Relaxed structures from a DFT study of ZnEt2 adsorbed on bare bixbyite In2O3(111)

They can include metastable forms and reference structures, such as a clean host or a free molecule. Learned potentials proposed many of the starting structures, and made any amorphous part.

A slab (C4H10In48O72Zn), relaxed in r2SCAN+rVV10 with the first 40 atoms held:
135
Lattice="14.3236 0 0 -7.1618 12.4046 0 0 0 32" pbc="T T F"
O -0.072 6.263 5
O 1.769 9.211 5
O -1.705 9.331 5
O 3.417 6.011 5.369
O -3.668 6.436 5.37
O 0.243 12.359 5.369
O 10.505 0.03 5.508
O 8.788 2.981 5.468
O 1.933 3.287 5.507
O 5.347 3.3 5.468
O 7.343 6.12 5.468
O 9.039 9.083 5.508
In -0.003 8.268 5.784
In 6.966 1.944 5.857
In 9.152 5.06 5.857
In 5.36 5.396 5.857
In -1.804 5.543 5.966
In 3.259 8.071 5.965
In -1.462 11.191 5.966
In 10.611 2.016 6.104
In 3.6 2.203 6.105
In 1.517 5.307 6.093
In 7.268 8.181 6.105
In -3.327 8.433 6.094
In 1.802 11.065 6.093
In 0.326 2.225 6.333
In -5.4 11.005 6.333
In 5.066 11.575 6.333
O 1.904 0.682 6.372
O 12.775 1.308 6.37
O 6.798 10.41 6.373
O 5.116 0.781 6.595
O 11.085 4.04 6.595
O 5.277 7.579 6.595
O -0.346 4.232 6.854
O 3.665 9.989 6.854
O -3.326 10.585 6.854
O 1.596 7.308 7.069
O -1.633 7.364 7.07
O 0.03 10.133 7.069
O 7.217 2.191 7.961
O 5.453 5.052 7.957
O 8.796 5.151 7.95
O 10.52 1.811 8.232
O 3.472 2.379 8.235
O 7.488 8.204 8.234
O 1.934 4.864 8.364
O -3.912 8.299 8.373
O 1.973 11.644 8.368
O 0.308 1.984 8.468
O -5.593 11.137 8.471
O 5.28 11.679 8.469
In 10.528 3.983 8.747
In 2.046 0.824 8.826
In 5.352 1.287 8.76
In 12.581 1.358 8.838
In 5.601 7.126 8.753
In 6.85 10.218 8.83
In 0 4.129 8.972
In 7.159 4.135 8.97
In -3.577 10.335 8.977
In 3.574 10.338 8.977
In 1.735 6.91 9.118
In -2.048 7.436 9.122
In 0.297 10.464 9.115
In 8.721 1.147 9.19
In 3.79 4.281 9.186
In 8.969 6.976 9.184
O -0.305 6.264 9.464
O 1.859 9.004 9.492
O -1.567 9.546 9.489
O -1.935 3.398 9.582
O 5.178 9.03 9.581
O -3.249 12.376 9.59
O 6.834 0.066 9.739
O 10.83 5.869 9.695
O 3.8 6.457 9.709
O 5.508 3.119 9.979
O 8.868 3.225 9.981
O 7.1 6.071 9.987
O 1.625 0.906 10.876
O 12.72 0.959 10.889
O 7.131 10.54 10.879
O 0.342 4.029 11.095
O -3.826 10.097 11.111
O 3.488 10.684 11.096
O 9.068 0.71 11.331
O 9.203 7.494 11.346
O 3.236 4.228 11.351
O -1.931 7.539 11.455
In -0.332 6.033 11.605
O 1.544 6.956 11.561
In 2.083 9.1 11.627
In -1.785 9.621 11.631
O 0.333 10.244 11.647
In 10.72 6.056 11.821
In 3.705 6.257 11.837
In -3.848 12.247 11.843
In 7.102 0.119 11.868
In -1.521 2.959 11.862
In 5.352 9.607 11.854
In 11.059 0.194 12.005
In 1.8 2.727 11.984
In 8.621 9.482 11.984
In 8.978 2.889 12.081
In 5.166 3.221 12.078
In 7.354 6.331 12.086
In 7.159 12.403 12.164
O -1.937 4.978 12.447
O 3.809 8.239 12.447
O 6.986 2.191 12.454
O 8.977 4.98 12.48
O 5.529 5.299 12.477
O -1.871 11.62 12.469
O 3.669 1.832 12.577
O 10.906 2.259 12.603
O 6.915 8.318 12.584
O 0.072 2.002 12.954
O -5.456 11.344 12.95
O 5.397 11.456 12.954
H 2.322 11.12 13.48
H -0.015 7.744 13.685
H -2.517 8.686 13.769
Zn -0.786 10.763 14.093
H 7.819 0.622 14.184
C -1.668 9.003 14.398
C 2.075 11.41 14.511
C -0.679 7.84 14.555
C 0.667 12.011 14.606
H -1.171 6.874 14.704
H 2.861 12.094 14.853
H 2.179 10.496 15.1
H -0.015 8.006 15.407
H -2.166 9.198 15.357
H 0.427 12.208 15.659

A slab (C4H10In48O72Zn), relaxed in r2SCAN+rVV10 with the first 40 atoms held:
135
Lattice="14.3236 0 0 -7.1618 12.4046 0 0 0 32" pbc="T T F"
O -0.072 6.263 5
O 1.769 9.211 5
O -1.705 9.331 5
O 3.417 6.011 5.369
O -3.668 6.436 5.37
O 0.243 12.359 5.369
O 10.505 0.03 5.508
O 8.788 2.981 5.468
O 1.933 3.287 5.507
O 5.347 3.3 5.468
O 7.343 6.12 5.468
O 9.039 9.083 5.508
In -0.003 8.268 5.784
In 6.966 1.944 5.857
In 9.152 5.06 5.857
In 5.36 5.396 5.857
In -1.804 5.543 5.966
In 3.259 8.071 5.965
In -1.462 11.191 5.966
In 10.611 2.016 6.104
In 3.6 2.203 6.105
In 1.517 5.307 6.093
In 7.268 8.181 6.105
In -3.327 8.433 6.094
In 1.802 11.065 6.093
In 0.326 2.225 6.333
In -5.4 11.005 6.333
In 5.066 11.575 6.333
O 1.904 0.682 6.372
O 12.775 1.308 6.37
O 6.798 10.41 6.373
O 5.116 0.781 6.595
O 11.085 4.04 6.595
O 5.277 7.579 6.595
O -0.346 4.232 6.854
O 3.665 9.989 6.854
O -3.326 10.585 6.854
O 1.596 7.308 7.069
O -1.633 7.364 7.07
O 0.03 10.133 7.069
O 7.217 2.191 7.961
O 5.452 5.053 7.958
O 8.798 5.152 7.952
O 10.519 1.812 8.232
O 3.472 2.38 8.235
O 7.488 8.204 8.234
O 1.934 4.864 8.365
O -3.913 8.296 8.37
O 1.972 11.644 8.37
O 0.308 1.984 8.467
O -5.594 11.138 8.47
O 5.28 11.679 8.47
In 10.528 3.984 8.749
In 2.047 0.824 8.825
In 5.353 1.287 8.761
In 12.58 1.358 8.837
In 5.601 7.126 8.755
In 6.851 10.217 8.831
In 0.001 4.128 8.971
In 7.159 4.135 8.971
In -3.579 10.334 8.973
In 3.574 10.337 8.978
In 1.736 6.911 9.116
In -2.049 7.434 9.12
In 0.298 10.463 9.118
In 8.72 1.146 9.193
In 3.79 4.281 9.188
In 8.969 6.976 9.186
O -0.303 6.267 9.465
O 1.862 9 9.493
O -1.568 9.541 9.484
O -1.934 3.399 9.581
O 5.178 9.03 9.581
O -3.248 12.376 9.588
O 6.832 0.067 9.745
O 10.835 5.87 9.701
O 3.797 6.457 9.713
O 5.508 3.12 9.98
O 8.868 3.226 9.983
O 7.097 6.07 9.988
O 1.625 0.905 10.875
O 12.721 0.96 10.888
O 7.133 10.538 10.881
O 0.344 4.027 11.092
O -3.828 10.097 11.1
O 3.489 10.684 11.096
O 9.068 0.709 11.334
O 9.201 7.494 11.34
O 3.235 4.228 11.355
O -1.925 7.544 11.474
In -0.329 6.03 11.601
O 1.539 6.96 11.584
In 2.083 9.1 11.628
In -1.783 9.621 11.621
O 0.335 10.249 11.626
In 10.72 6.062 11.831
In 3.704 6.256 11.842
In -3.847 12.243 11.84
In 7.101 0.112 11.877
In -1.52 2.96 11.862
In 5.354 9.607 11.855
In 11.06 0.195 12.003
In 1.802 2.724 11.983
In 8.624 9.481 11.991
In 8.977 2.889 12.082
In 5.168 3.22 12.079
In 7.355 6.331 12.087
In 14.322 -0.001 12.163
O -1.934 4.981 12.447
O 3.811 8.24 12.446
O 6.985 2.188 12.456
O 8.977 4.981 12.483
O 5.529 5.299 12.479
O -1.876 11.602 12.476
O 3.672 1.828 12.573
O 10.908 2.261 12.602
O 6.916 8.318 12.589
O 0.074 2.003 12.953
O -5.456 11.346 12.951
O 5.397 11.458 12.953
H -3.534 8.651 13.405
H 2.343 11.11 13.476
H -1.188 8.107 14.04
Zn -0.774 10.722 14.092
H 7.83 0.607 14.169
C -3.192 8.845 14.432
C -1.663 8.983 14.498
C 2.085 11.398 14.504
C 0.675 11.993 14.584
H -3.714 9.746 14.762
H 2.866 12.083 14.854
H -3.554 8.007 15.037
H 2.183 10.484 15.094
H -1.359 8.92 15.552
H 0.423 12.188 15.635

A slab (C4H10In48O72Zn), relaxed in r2SCAN+rVV10 with the first 40 atoms held:
135
Lattice="14.3236 0 0 -7.1618 12.4046 0 0 0 32" pbc="T T F"
O -0.072 6.263 5
O 1.769 9.211 5
O -1.705 9.331 5
O 3.417 6.011 5.369
O -3.668 6.436 5.37
O 0.243 12.359 5.369
O 10.505 0.03 5.508
O 8.788 2.981 5.468
O 1.933 3.287 5.507
O 5.347 3.3 5.468
O 7.343 6.12 5.468
O 9.039 9.083 5.508
In -0.003 8.268 5.784
In 6.966 1.944 5.857
In 9.152 5.06 5.857
In 5.36 5.396 5.857
In -1.804 5.543 5.966
In 3.259 8.071 5.965
In -1.462 11.191 5.966
In 10.611 2.016 6.104
In 3.6 2.203 6.105
In 1.517 5.307 6.093
In 7.268 8.181 6.105
In -3.327 8.433 6.094
In 1.802 11.065 6.093
In 0.326 2.225 6.333
In -5.4 11.005 6.333
In 5.066 11.575 6.333
O 1.904 0.682 6.372
O 12.775 1.308 6.37
O 6.798 10.41 6.373
O 5.116 0.781 6.595
O 11.085 4.04 6.595
O 5.277 7.579 6.595
O -0.346 4.232 6.854
O 3.665 9.989 6.854
O -3.326 10.585 6.854
O 1.596 7.308 7.069
O -1.633 7.364 7.07
O 0.03 10.133 7.069
O 7.218 2.197 7.96
O 5.451 5.048 7.954
O 8.814 5.15 7.965
O 10.512 1.827 8.239
O 3.468 2.379 8.235
O 7.486 8.196 8.235
O 1.937 4.865 8.359
O -3.911 8.29 8.365
O 1.979 11.647 8.371
O 0.309 1.983 8.465
O -5.599 11.132 8.469
O 5.28 11.679 8.467
In 2.043 0.819 8.829
In 5.344 1.285 8.755
In 12.578 1.362 8.824
In 10.532 4.006 8.78
In 5.597 7.122 8.751
In 6.847 10.213 8.83
In 0.006 4.13 8.965
In 7.155 4.13 8.97
In -3.586 10.329 8.975
In 3.578 10.337 8.974
In 1.74 6.908 9.114
In -2.046 7.439 9.123
In 0.308 10.459 9.114
In 8.716 1.148 9.192
In 3.79 4.278 9.188
In 8.972 6.973 9.191
O -0.304 6.271 9.469
O 1.874 8.995 9.481
O -1.57 9.544 9.472
O -1.928 3.404 9.57
O 5.176 9.026 9.579
O -3.254 12.369 9.584
O 6.83 0.068 9.712
O 3.799 6.452 9.713
O 10.842 5.896 9.775
O 5.505 3.113 9.983
O 8.857 3.227 10.007
O 7.08 6.053 9.985
O 1.623 0.894 10.877
O 12.718 0.963 10.874
O 7.114 10.539 10.882
O 0.355 4.025 11.078
O -3.842 10.068 11.101
O 3.49 10.688 11.095
O 9.131 7.487 11.309
O 9.036 0.688 11.359
O 3.232 4.223 11.351
O -1.853 7.606 11.53
In -0.314 6.024 11.602
O 1.549 6.958 11.576
In 2.089 9.1 11.614
In -1.756 9.68 11.607
O 0.363 10.273 11.578
In 7.042 0.081 11.841
In -1.525 2.972 11.838
In 3.697 6.252 11.842
In -3.563 6.225 11.931
In 5.345 9.615 11.862
In -3.848 12.232 11.855
In 11.059 0.204 11.98
In 1.795 2.717 11.981
In 8.605 9.48 11.984
In 8.933 2.84 12.096
In 5.149 3.206 12.082
In 7.315 6.348 12.07
In 14.314 0.003 12.162
O -1.926 4.982 12.428
O 3.809 8.239 12.442
O -1.891 11.589 12.447
O 6.945 2.135 12.462
O 5.519 5.288 12.487
O 3.653 1.826 12.581
O 10.898 2.276 12.565
O 8.923 4.947 12.577
O 6.897 8.326 12.612
O 0.058 2.008 12.943
O -5.471 11.339 12.948
O 5.38 11.471 12.953
H -3.782 8.036 13.486
C -3.756 7.231 14.238
Zn 9.844 5.274 14.396
H -1.591 7.079 14.372
H 9.557 2.126 14.652
H 7.949 2.858 14.855
H 9.718 7.515 14.881
C -2.439 7.331 15.013
C 8.909 2.673 15.348
H -2.276 8.336 15.416
C 9.588 3.964 15.81
H -2.413 6.633 15.852
H 8.704 1.988 16.178
H 10.556 3.737 16.264
H 8.991 4.439 16.597

A slab (C4H10In48O72Zn), relaxed in r2SCAN+rVV10 with the first 40 atoms held:
135
Lattice="14.3236 0 0 -7.1618 12.4046 0 0 0 32" pbc="T T F"
O -0.072 6.263 5
O 1.769 9.211 5
O -1.705 9.331 5
O 3.417 6.011 5.369
O -3.668 6.436 5.37
O 0.243 12.359 5.369
O 10.505 0.03 5.508
O 8.788 2.981 5.468
O 1.933 3.287 5.507
O 5.347 3.3 5.468
O 7.343 6.12 5.468
O 9.039 9.083 5.508
In -0.003 8.268 5.784
In 6.966 1.944 5.857
In 9.152 5.06 5.857
In 5.36 5.396 5.857
In -1.804 5.543 5.966
In 3.259 8.071 5.965
In -1.462 11.191 5.966
In 10.611 2.016 6.104
In 3.6 2.203 6.105
In 1.517 5.307 6.093
In 7.268 8.181 6.105
In -3.327 8.433 6.094
In 1.802 11.065 6.093
In 0.326 2.225 6.333
In -5.4 11.005 6.333
In 5.066 11.575 6.333
O 1.904 0.682 6.372
O 12.775 1.308 6.37
O 6.798 10.41 6.373
O 5.116 0.781 6.595
O 11.085 4.04 6.595
O 5.277 7.579 6.595
O -0.346 4.232 6.854
O 3.665 9.989 6.854
O -3.326 10.585 6.854
O 1.596 7.308 7.069
O -1.633 7.364 7.07
O 0.03 10.133 7.069
O 7.222 2.208 7.965
O 5.451 5.044 7.968
O 8.799 5.167 7.969
O 10.518 1.821 8.246
O 3.486 2.391 8.235
O 7.482 8.199 8.242
O 1.921 4.861 8.41
O -3.912 8.292 8.39
O 1.979 11.641 8.395
O 0.299 1.989 8.481
O -5.597 11.136 8.485
O 5.282 11.682 8.496
In 2.074 0.828 8.741
In 5.363 1.292 8.746
In 10.511 4.008 8.743
In 5.595 7.106 8.741
In 12.574 1.371 8.776
In 6.851 10.203 8.771
In -0.001 4.131 8.983
In 7.158 4.141 8.988
In -3.575 10.321 8.975
In 3.566 10.335 8.969
In 1.74 6.915 9.119
In -2.045 7.424 9.118
In 0.292 10.456 9.118
In 8.702 1.155 9.179
In 3.802 4.283 9.193
In 8.965 6.981 9.204
O -0.307 6.253 9.543
O 1.881 9.004 9.532
O -1.573 9.515 9.528
O -1.949 3.398 9.588
O 5.178 9.023 9.572
O -3.24 12.367 9.569
O 6.824 0.061 9.729
O 10.848 5.884 9.749
O 3.798 6.464 9.739
O 5.518 3.107 10.013
O 8.87 3.231 10.007
O 7.088 6.08 10.014
O 1.674 0.949 10.797
O 12.73 0.99 10.911
O 7.1 10.524 10.877
O -3.87 10.126 11.135
O 3.586 10.692 11.146
O 0.264 3.929 11.198
O 9.026 0.714 11.335
O 3.241 4.216 11.348
O 9.172 7.512 11.37
O 1.548 6.941 11.644
O -1.92 7.582 11.649
O 0.37 10.282 11.633
In -0.335 6.051 11.681
In 2.071 9.094 11.664
In 5.355 9.479 11.744
In -1.758 9.655 11.663
In -1.647 3.034 11.772
In -3.771 12.265 11.775
In 0.054 0.015 11.852
In 7.048 0.085 11.862
In 10.993 0.231 11.918
In 10.704 6.108 11.879
In 3.69 6.242 11.87
In 1.849 2.74 11.953
In 8.63 9.495 12.017
In 8.927 2.904 12.106
In 5.183 3.21 12.114
In 7.343 6.33 12.114
O 6.976 2.139 12.527
O -1.959 4.987 12.49
O 8.971 4.988 12.522
O 5.517 5.298 12.517
O 3.808 8.244 12.482
O -1.887 11.586 12.465
O 3.661 1.815 12.633
O 10.898 2.237 12.617
O 6.92 8.357 12.645
O -5.501 11.472 12.971
O 5.439 11.5 13.019
O 0.384 1.718 13.162
Zn 1.45 0.692 14.394
C 5.49 11.436 14.454
H 3.926 9.96 14.619
H 6.3 10.755 14.738
H 3.361 11.644 14.747
H 12.893 0.028 14.843
C 4.17 10.951 15.011
H 4.365 0.279 15.186
H -3.586 11.124 15.291
C -3.453 12.075 15.812
C 2.366 0.362 16.064
H 4.205 10.893 16.1
H 2.51 1.303 16.601
H -2.921 11.866 16.746
H -5.436 12.145 16.699
